Relaxed crystal structures

KMoO2 (P-1), relaxed in r2SCAN:
{"group": "P-1", "cell": {"a": 3.223, "b": 5.316, "c": 6.314, "alpha": 81.75, "beta": 77.29, "gamma": 84.9}, "sites": [["K", "1a", 0, 0, 0], ["K", "1e", 0.5, 0.5, 0], ["Mo", "2i", 0.2036, 0.7712, 0.4993], ["O", "2i", 0.185, 0.3882, 0.6764], ["O", "2i", 0.3825, 0.1178, 0.3059]]}

AlCrO2 (R-3m), relaxed in r2SCAN:
{"group": "R-3m", "cell": {"a": 2.85, "c": 17.706}, "sites": [["Al", "3a", 0, 0, 0], ["Cr", "3b", 0, 0, 0.5], ["O", "6c", 0, 0, 0.388]]}

ScCrO2 (P2/c), relaxed in r2SCAN:
{"group": "P2/c", "cell": {"a": 6.263, "b": 3.185, "c": 5.525, "beta": 107.12}, "sites": [["Sc", "2e", 0, 0.2494, 0.25], ["Cr", "2f", 0.5, 0.7173, 0.25], ["O", "4g", 0.1735, 0.2518, 0.6411]]}

MnAlO2 (R-3m), relaxed in r2SCAN:
{"group": "R-3m", "cell": {"a": 2.85, "c": 17.446}, "sites": [["Al", "3a", 0, 0, 0], ["Mn", "3b", 0, 0, 0.5], ["O", "6c", 0, 0, 0.3886]]}

ZnVO2 (R-3m), relaxed in r2SCAN:
{"group": "R-3m", "cell": {"a": 2.988, "c": 15.238}, "sites": [["V", "3a", 0, 0, 0], ["Zn", "3b", 0, 0, 0.5], ["O", "6c", 0, 0, 0.2479]]}

MgTiO2 (R-3m), relaxed in r2SCAN:
{"group": "R-3m", "cell": {"a": 2.903, "c": 15.678}, "sites": [["Ti", "3a", 0, 0, 0], ["Mg", "3b", 0, 0, 0.5], ["O", "6c", 0, 0, 0.2429]]}

AlCrO2 (R-3m), relaxed in HSE06:
{"group": "R-3m", "cell": {"a": 2.863, "c": 17.674}, "sites": [["Al", "3a", 0, 0, 0], ["Cr", "3b", 0, 0, 0.5], ["O", "6c", 0, 0, 0.3879]]}
